Relaxed structures: P6/mmm VB2(10-12) on F-43m BN(110)

3 cells of VB2(10-12) on 6 of BN(110), with [10-1-1] along [1-1-1]; the film is strained by +4.5% and −1.3% in the plane and −0.4% along its normal. The learned potential PET-MAD placed the film on the substrate, for up to three pairs of terminations. DFT then relaxed up to 6 Å on each side of the interface, with the rest of the substrate held and the rest of the film rigid, and the same atoms of each slab alone.

The interface (114 B, 66 N and 24 V atoms), relaxed in r2SCAN+rVV10:
204
Lattice="5.1061 3.6106 0 -5.1061 7.2211 0 0 0 38.4" pbc="T T F"
N -1.277 2.765 7.206
N 1.276 2.765 7.206
N 3.829 2.765 7.206
N -3.83 6.375 7.206
N -1.277 6.375 7.206
N 1.276 6.375 7.206
B 0 3.421 7.426
B 2.553 3.421 7.426
B -2.554 7.031 7.426
B -0.001 7.031 7.426
B 2.553 7.031 7.426
B -0.001 10.642 7.426
N 0 0.923 8.447
B 1.276 1.801 8.429
N -2.553 4.534 8.447
N 0 4.534 8.447
N 2.553 4.534 8.447
B -1.277 5.412 8.429
B 1.276 5.412 8.429
B 3.829 5.412 8.429
N -2.553 8.144 8.447
N 0 8.144 8.447
B -1.277 9.022 8.429
B 1.276 9.022 8.429
N -1.277 2.706 9.754
N 1.276 2.706 9.754
B 0 3.607 9.77
B 2.553 3.607 9.77
N -3.83 6.317 9.754
N -1.277 6.317 9.754
N 1.276 6.317 9.754
B -2.553 7.217 9.77
B 0 7.217 9.77
B 2.553 7.217 9.77
N -1.277 9.928 9.754
B 0 10.828 9.77
N 0 0.903 11.023
B -1.277 1.805 11.023
B 1.276 1.805 11.023
N -2.553 4.513 11.023
N 0 4.513 11.023
N 2.553 4.513 11.023
B -3.83 5.416 11.023
B -1.277 5.416 11.023
B 1.276 5.416 11.023
N -2.553 8.124 11.023
N 0 8.124 11.023
B -1.276 9.026 11.023
B 0 0 12.299
N -1.276 2.708 12.299
N 1.276 2.708 12.299
N 3.83 2.708 12.299
B -2.553 3.611 12.299
B 0 3.611 12.299
B 2.553 3.611 12.299
N -3.83 6.318 12.299
N -1.277 6.318 12.299
N 1.277 6.318 12.299
B -2.553 7.221 12.299
B 0 7.221 12.299
N 0 0.903 13.576
B -1.277 1.805 13.576
B 1.276 1.805 13.576
N -2.553 4.513 13.576
N 0 4.513 13.576
N 2.553 4.513 13.576
B -3.83 5.416 13.576
B -1.277 5.416 13.576
B 1.276 5.416 13.576
N -2.553 8.124 13.576
N 0 8.124 13.576
B -1.276 9.026 13.576
B 0 0 14.852
N -1.276 2.708 14.852
N 1.276 2.708 14.852
N 3.83 2.708 14.852
B -2.553 3.611 14.852
B 0 3.611 14.852
B 2.553 3.611 14.852
N -3.83 6.318 14.852
N -1.277 6.318 14.852
N 1.277 6.318 14.852
B -2.553 7.221 14.852
B 0 7.221 14.852
N 0 0.903 16.129
B -1.277 1.805 16.129
B 1.276 1.805 16.129
N -2.553 4.513 16.129
N 0 4.513 16.129
N 2.553 4.513 16.129
B -3.83 5.416 16.129
B -1.277 5.416 16.129
B 1.276 5.416 16.129
N -2.553 8.124 16.129
N 0 8.124 16.129
B -1.276 9.026 16.129
N -1.291 2.699 17.388
N 1.273 2.702 17.398
B -0.014 3.609 17.394
B 2.553 3.591 17.385
N -3.828 6.314 17.412
N -1.276 6.325 17.411
N 1.275 6.315 17.392
B -5.099 7.211 17.385
B -2.544 7.212 17.393
B 0.004 7.217 17.43
B 2.54 7.219 17.399
N -1.266 9.921 17.419
N -0.001 0.905 18.657
B 1.27 1.794 18.685
N -2.562 4.536 18.695
N -0.006 4.533 18.677
N 2.537 4.491 18.68
B -1.284 5.418 18.716
B 1.263 5.414 18.694
B 3.821 5.385 18.666
N -2.539 8.155 18.691
B -1.255 8.995 18.726
B 1.267 9.006 18.704
N 0.004 8.133 18.759
N -1.264 2.733 19.808
B -0.012 3.521 19.789
B 2.506 3.454 19.762
B -2.524 7.147 19.814
B -0.028 10.778 19.826
N 1.299 6.286 19.878
B 2.536 7.108 19.882
N 1.255 2.709 19.974
N 3.807 2.785 19.997
N -1.314 6.32 19.985
N -3.794 6.421 19.969
B 0.055 7.072 20.098
V 0.894 0.634 21.627
B 4.068 2.914 21.629
V -2.659 5.507 21.591
V -1.016 3.021 21.722
B 0.591 7.803 21.861
B 2.304 5.351 22.02
B 3.794 4.548 22.244
B 2.074 7.018 22.319
B 0.357 9.415 22.369
V 0.246 5.662 22.848
V 2.001 3.311 22.871
V -1.432 8.123 22.884
B 0.013 1.896 23.209
B -1.709 4.321 23.235
B -3.4 6.718 23.223
B 1.522 1.182 23.642
B -0.183 3.567 23.647
B -1.891 5.985 23.62
V 4.7 3.425 24.147
V 1.27 8.227 24.116
V 2.999 5.814 24.159
B 2.78 2.067 24.513
B 1.071 4.461 24.514
B -0.632 6.871 24.503
B 2.559 3.712 24.962
B 0.848 6.114 24.958
B -0.853 8.521 24.962
V 0.636 2.351 25.398
V -1.071 4.761 25.393
V -2.777 7.161 25.385
B 3.812 4.598 25.835
B 2.103 7.005 25.828
B 0.405 9.412 25.826
B 0.193 0.232 26.249
B -1.512 2.642 26.257
B -3.214 5.048 26.256
V 3.378 2.487 26.689
V 1.676 4.894 26.689
V -0.026 7.302 26.689
B 1.441 1.118 27.115
B -0.261 3.525 27.115
B -1.963 5.932 27.115
B 1.231 2.775 27.541
B -0.471 5.182 27.541
B -2.173 7.589 27.541
V -0.678 1.425 27.976
V -2.38 3.832 27.976
V -4.082 6.239 27.976
B 2.503 3.675 28.386
B 0.801 6.082 28.386
B -0.901 8.489 28.386
B 4.015 2.938 28.822
B 2.312 5.345 28.822
B 0.611 7.752 28.822
V 2.046 1.545 29.226
V 0.344 3.952 29.226
V -1.358 6.359 29.226
B 0.141 0.199 29.833
B -1.561 2.606 29.833
B -3.263 5.013 29.833
B -0.076 1.851 30.279
B -1.779 4.258 30.279
B -3.481 6.665 30.279
V 3.023 4.043 30.452
V 1.321 6.45 30.452
V -0.381 8.857 30.452
B 1.238 2.78 31.001
B -0.464 5.186 31.001
B -2.166 7.594 31.001
B 2.778 2.063 31.234
B 1.076 4.47 31.234
B -0.626 6.877 31.234

The strained slab of P6/mmm VB2(10-12) alone (48 B and 24 V atoms), relaxed in r2SCAN+rVV10:
72
Lattice="5.1061 3.6106 0 -5.1061 7.2211 0 0 0 23.04" pbc="T T F"
V 0.716 0.625 6.753
V -0.987 3.032 6.753
V -2.689 5.439 6.753
B 3.99 2.941 7.045
B 2.288 5.347 7.045
B 0.586 7.755 7.045
B 3.736 4.566 7.193
B 2.034 6.973 7.193
B 0.332 9.38 7.193
V 1.946 3.3 7.923
V 0.244 5.707 7.923
V -1.458 8.114 7.923
B -0.014 1.914 8.259
B -1.716 4.321 8.259
B -3.418 6.729 8.259
B 1.492 1.174 8.695
B -0.21 3.581 8.695
B -1.912 5.988 8.695
V 4.676 3.426 9.205
V 2.975 5.833 9.205
V 1.272 8.24 9.205
B 2.748 2.063 9.574
B 1.046 4.47 9.574
B -0.656 6.877 9.574
B 2.54 3.72 10.005
B 0.838 6.128 10.005
B -0.864 8.535 10.005
V 0.613 2.358 10.444
V -1.089 4.765 10.444
V -2.791 7.172 10.444
B 3.791 4.605 10.88
B 2.089 7.012 10.88
B 0.387 9.419 10.88
B 0.17 0.239 11.311
B -1.532 2.646 11.311
B -3.234 5.053 11.311
V 3.358 2.493 11.743
V 1.656 4.9 11.743
V -0.047 7.307 11.743
B 1.421 1.124 12.17
B -0.282 3.531 12.17
B -1.984 5.938 12.17
B 1.211 2.781 12.595
B -0.492 5.188 12.595
B -2.194 7.595 12.595
V -0.698 1.431 13.03
V -2.4 3.838 13.03
V -4.102 6.245 13.03
B 2.483 3.681 13.44
B 0.781 6.088 13.44
B -0.921 8.495 13.44
B 3.994 2.944 13.877
B 2.292 5.351 13.877
B 0.59 7.758 13.877
V 2.026 1.55 14.28
V 0.324 3.957 14.28
V -1.378 6.364 14.28
B 0.121 0.204 14.887
B -1.581 2.611 14.887
B -3.283 5.018 14.887
B -0.097 1.856 15.334
B -1.799 4.263 15.334
B -3.501 6.67 15.334
V 3.003 4.048 15.506
V 1.301 6.455 15.506
V -0.401 8.862 15.506
B 1.217 2.785 16.055
B -0.485 5.192 16.055
B -2.187 7.599 16.055
B 2.758 2.068 16.288
B 1.056 4.475 16.288
B -0.646 6.882 16.288

The interface (114 B, 66 N and 24 V atoms), relaxed in r2SCAN+rVV10:
204
Lattice="5.1061 3.6106 0 -5.1061 7.2211 0 0 0 38.4" pbc="T T F"
N -1.277 2.765 7.336
N 1.276 2.765 7.336
N 3.829 2.765 7.336
N -3.83 6.375 7.336
N -1.277 6.375 7.336
N 1.276 6.375 7.336
B 0 3.421 7.555
B 2.553 3.421 7.555
B -2.554 7.031 7.555
B -0.001 7.031 7.555
B 2.553 7.031 7.555
B -0.001 10.642 7.555
N 0 0.923 8.577
B 1.276 1.801 8.559
N -2.553 4.534 8.577
N 0 4.534 8.577
N 2.553 4.534 8.577
B -1.277 5.412 8.559
B 1.276 5.412 8.559
B 3.829 5.412 8.559
N -2.553 8.144 8.577
N 0 8.144 8.577
B -1.277 9.022 8.559
B 1.276 9.022 8.559
N -1.277 2.706 9.884
N 1.276 2.706 9.884
B 0 3.607 9.9
B 2.553 3.607 9.9
N -3.83 6.317 9.884
N -1.277 6.317 9.884
N 1.276 6.317 9.884
B -2.553 7.217 9.9
B 0 7.217 9.9
B 2.553 7.217 9.9
N -1.277 9.928 9.884
B 0 10.828 9.9
N 0 0.903 11.152
B -1.277 1.805 11.152
B 1.276 1.805 11.152
N -2.553 4.513 11.152
N 0 4.513 11.152
N 2.553 4.513 11.152
B -3.83 5.416 11.152
B -1.277 5.416 11.152
B 1.276 5.416 11.152
N -2.553 8.124 11.152
N 0 8.124 11.152
B -1.276 9.026 11.152
B 0 0 12.429
N -1.276 2.708 12.429
N 1.276 2.708 12.429
N 3.83 2.708 12.429
B -2.553 3.611 12.429
B 0 3.611 12.429
B 2.553 3.611 12.429
N -3.83 6.318 12.429
N -1.277 6.318 12.429
N 1.277 6.318 12.429
B -2.553 7.221 12.429
B 0 7.221 12.429
N 0 0.903 13.705
B -1.277 1.805 13.705
B 1.276 1.805 13.705
N -2.553 4.513 13.705
N 0 4.513 13.705
N 2.553 4.513 13.705
B -3.83 5.416 13.705
B -1.277 5.416 13.705
B 1.276 5.416 13.705
N -2.553 8.124 13.705
N 0 8.124 13.705
B -1.276 9.026 13.705
B 0 0 14.982
N -1.276 2.708 14.982
N 1.276 2.708 14.982
N 3.83 2.708 14.982
B -2.553 3.611 14.982
B 0 3.611 14.982
B 2.553 3.611 14.982
N -3.83 6.318 14.982
N -1.277 6.318 14.982
N 1.277 6.318 14.982
B -2.553 7.221 14.982
B 0 7.221 14.982
N 0 0.903 16.258
B -1.277 1.805 16.258
B 1.276 1.805 16.258
N -2.553 4.513 16.258
N 0 4.513 16.258
N 2.553 4.513 16.258
B -3.83 5.416 16.258
B -1.277 5.416 16.258
B 1.276 5.416 16.258
N -2.553 8.124 16.258
N 0 8.124 16.258
B -1.276 9.026 16.258
N -1.276 2.701 17.538
N 1.279 2.708 17.546
B 0 3.604 17.53
B 2.559 3.599 17.519
N -3.829 6.319 17.531
N -1.281 6.323 17.531
N 1.274 6.311 17.508
B -5.104 7.221 17.54
B -2.557 7.226 17.543
B -0.002 7.212 17.51
B 2.551 7.214 17.532
N -1.273 9.928 17.526
N 0.007 0.923 18.832
N -2.548 4.51 18.809
N -0.019 4.52 18.808
N 2.559 4.525 18.819
B -1.281 5.403 18.819
B 1.275 5.408 18.816
B 3.828 5.385 18.8
N 0 8.137 18.823
B 1.293 9 18.801
B 1.272 1.806 18.861
N -2.553 8.155 18.855
B -1.275 9.041 18.858
B 0.026 7.025 19.83
B 2.582 3.486 19.926
B -0.008 3.594 20.008
N -3.782 6.302 19.995
N 1.252 6.322 19.99
B -2.505 7.157 20.045
N -1.327 2.702 20.077
N 1.262 2.836 20.1
N 3.819 2.751 20.055
N -1.228 6.348 20.057
B 2.439 7.181 20.059
B 0.003 10.785 20.101
B -1.249 3.663 21.424
B -3.247 6.014 21.408
B 0.281 1.092 21.549
B -1.183 1.91 21.594
B -2.759 4.383 21.743
B -4.583 6.823 22.084
V -0.995 5.754 22.247
V 0.778 3.16 22.274
V -2.708 8.098 22.389
B 2.668 4.633 22.483
B 1.001 7.068 22.616
B -0.743 9.468 22.747
B 1.187 5.399 22.957
B -0.511 7.804 22.981
B 2.877 3 23.064
V -1.979 3.147 23.471
V -3.717 5.535 23.528
V -0.312 0.72 23.643
B -0.068 4.513 23.873
B -1.764 6.917 23.943
B 1.635 2.113 24.005
B 0.121 2.85 24.383
B -1.565 5.251 24.364
B -3.259 7.662 24.424
V 2.054 4.22 24.799
V 0.359 6.617 24.808
V -1.34 9.025 24.863
B -2.822 4.359 25.233
B -1.136 1.966 25.259
B -4.532 6.767 25.273
B 4.184 3.911 25.712
B 2.475 6.313 25.668
B 0.787 8.715 25.685
V 0.994 1.665 26.113
V -0.703 4.064 26.094
V -2.396 6.46 26.105
B 2.925 3.018 26.546
B 1.223 5.425 26.546
B -0.479 7.832 26.546
B 1.446 3.777 26.974
B -0.256 6.184 26.974
B -1.958 8.591 26.974
V 3.368 5.136 27.415
V 1.667 7.543 27.415
V -0.036 9.95 27.415
B 0.193 2.892 27.84
B -1.509 5.299 27.84
B -3.211 7.706 27.84
B 0.403 1.235 28.27
B -1.299 3.642 28.27
B -3.001 6.049 28.27
V 2.313 2.583 28.645
V 0.611 4.99 28.645
V -1.091 7.397 28.645
B 4.259 3.962 29.172
B 2.557 6.369 29.172
B 0.855 8.776 29.172
B 2.751 4.701 29.59
B 1.049 7.108 29.59
B -0.653 9.515 29.59
V -0.381 2.486 29.925
V -2.083 4.893 29.925
V -3.785 7.3 29.925
B 1.427 3.764 30.622
B -0.275 6.171 30.622
B -1.977 8.578 30.622
B 1.664 2.128 30.806
B -0.038 4.535 30.806
B -1.74 6.942 30.806
V 3.51 3.432 31.106
V 1.808 5.839 31.106
V 0.106 8.246 31.106

The strained slab of P6/mmm VB2(10-12) alone (48 B and 24 V atoms), relaxed in r2SCAN+rVV10:
72
Lattice="5.1061 3.6106 0 -5.1061 7.2211 0 0 0 23.04" pbc="T T F"
B 0.411 1.272 6.758
B -1.291 3.679 6.758
B -2.993 6.086 6.758
B -1.098 2.01 7.005
B -2.8 4.417 7.005
B -4.502 6.824 7.005
V 0.671 3.262 7.518
V -1.031 5.669 7.518
V -2.733 8.076 7.518
B 2.692 4.691 7.75
B 0.99 7.098 7.75
B -0.712 9.505 7.75
B 2.897 3.03 8.167
B 1.195 5.437 8.167
B -0.507 7.844 8.167
V -0.325 0.752 8.748
V -2.027 3.159 8.748
V -3.729 5.566 8.748
B 1.651 2.149 9.143
B -0.051 4.556 9.143
B -1.753 6.963 9.143
B 0.136 2.883 9.581
B -1.566 5.29 9.581
B -3.268 7.697 9.581
V 2.069 4.25 10.008
V 0.367 6.657 10.008
V -1.335 9.064 10.008
B -1.125 1.992 10.445
B -2.827 4.399 10.445
B -4.529 6.806 10.445
B 4.186 3.942 10.873
B 2.484 6.349 10.873
B 0.782 8.756 10.873
V 1.004 1.692 11.292
V -0.698 4.099 11.292
V -2.4 6.506 11.292
B 2.93 3.053 11.729
B 1.228 5.46 11.729
B -0.474 7.867 11.729
B 1.45 3.812 12.157
B -0.252 6.219 12.157
B -1.954 8.627 12.157
V 3.373 5.172 12.598
V 1.671 7.579 12.598
V -0.031 9.986 12.598
B 0.198 2.928 13.023
B -1.504 5.335 13.023
B -3.206 7.742 13.023
B 0.407 1.271 13.453
B -1.295 3.678 13.453
B -2.997 6.085 13.453
V 2.317 2.619 13.829
V 0.615 5.026 13.829
V -1.087 7.433 13.829
B 4.264 3.998 14.355
B 2.562 6.405 14.355
B 0.86 8.812 14.355
B 2.756 4.737 14.774
B 1.054 7.144 14.774
B -0.648 9.551 14.774
V -0.376 2.521 15.108
V -2.078 4.929 15.108
V -3.78 7.336 15.108
B 1.431 3.8 15.805
B -0.27 6.207 15.805
B -1.973 8.614 15.805
B 1.669 2.163 15.989
B -0.033 4.571 15.989
B -1.735 6.978 15.989
V 3.515 3.468 16.289
V 1.813 5.875 16.289
V 0.111 8.282 16.289
